Relaxed point defects in Ba2ZnNiO5 (Amm2)

Each is one defect in a periodic cell, named by the atoms that it adds and removes. Nearby atoms may have rearranged, and its site needn't be the most stable one. Unless it was free, the lattice is the bulk crystal's, which may come from another functional.

One O vacancy (Ba16Ni8O39Zn8), relaxed in r2SCAN:
71
Lattice="9.3927 -5.7532 0 -18.7853 0 0 0 5.7532 -9.7508" pbc="T T T"
Ba -7.355 0 -9.708
Ba 7.355 0 -9.708
Ba -2.098 0 -9.632
Ba 2.098 0 -9.632
O -11.954 2.848 -9.634
O -6.832 2.848 -9.634
O -2.561 2.906 -9.634
O 2.561 2.906 -9.634
O 0 1.618 -8.96
O -9.393 4.136 -8.96
O -9.393 1.626 -8.926
O 0 4.127 -8.926
Ni -10.658 2.873 -8.161
Ni -8.127 2.873 -8.161
Ni -1.266 2.88 -8.161
Ni 1.266 2.88 -8.161
Ba -14.089 2.877 -8.042
Ba -4.696 2.877 -8.042
O -4.66 0 -7.76
O 4.66 0 -7.76
O -11.639 1.559 -7.292
O -7.146 1.559 -7.292
O -2.267 1.576 -7.291
O 2.267 1.576 -7.291
O -16.539 4.195 -7.292
O -11.659 4.177 -7.291
O -7.126 4.177 -7.291
O -2.247 4.195 -7.292
O -9.393 2.886 -6.812
O 0 2.868 -6.812
Zn -6.173 0 -6.616
Zn -3.171 0 -6.576
Zn 3.171 0 -6.576
Zn 6.173 0 -6.616
Ba -9.393 0 -6.538
Ba 0 0 -6.534
Ba -7.375 -2.864 -4.845
Ba -2.018 -2.889 -4.845
Ba 2.018 -2.889 -4.845
Ba 7.375 -2.864 -4.845
O -12.135 0 -4.802
O -6.65 0 -4.802
O -2.572 0 -4.778
O 2.572 0 -4.778
O 0 -1.245 -4.07
O 0 1.245 -4.07
O -9.393 -1.237 -4.035
O -9.393 1.237 -4.035
Ni -10.679 0 -3.348
Ni -8.106 0 -3.348
Ni -1.266 0 -3.295
Ni 1.266 0 -3.295
Ba -14.118 0 -3.118
Ba -4.667 0 -3.118
O -4.696 -2.877 -2.752
O 4.696 -2.877 -2.752
O -2.267 -1.308 -2.44
O 2.267 -1.308 -2.44
O -16.519 1.308 -2.44
O -2.267 1.308 -2.44
O -11.502 -1.298 -2.309
O -7.283 -1.298 -2.309
O -11.502 1.298 -2.309
O -7.283 1.298 -2.309
O 0 0 -1.944
Zn -3.124 -2.908 -1.708
Zn 3.124 -2.908 -1.708
Zn -6.268 -2.845 -1.708
Zn 6.268 -2.845 -1.708
Ba -9.393 -2.952 -1.644
Ba 0 -2.801 -1.644
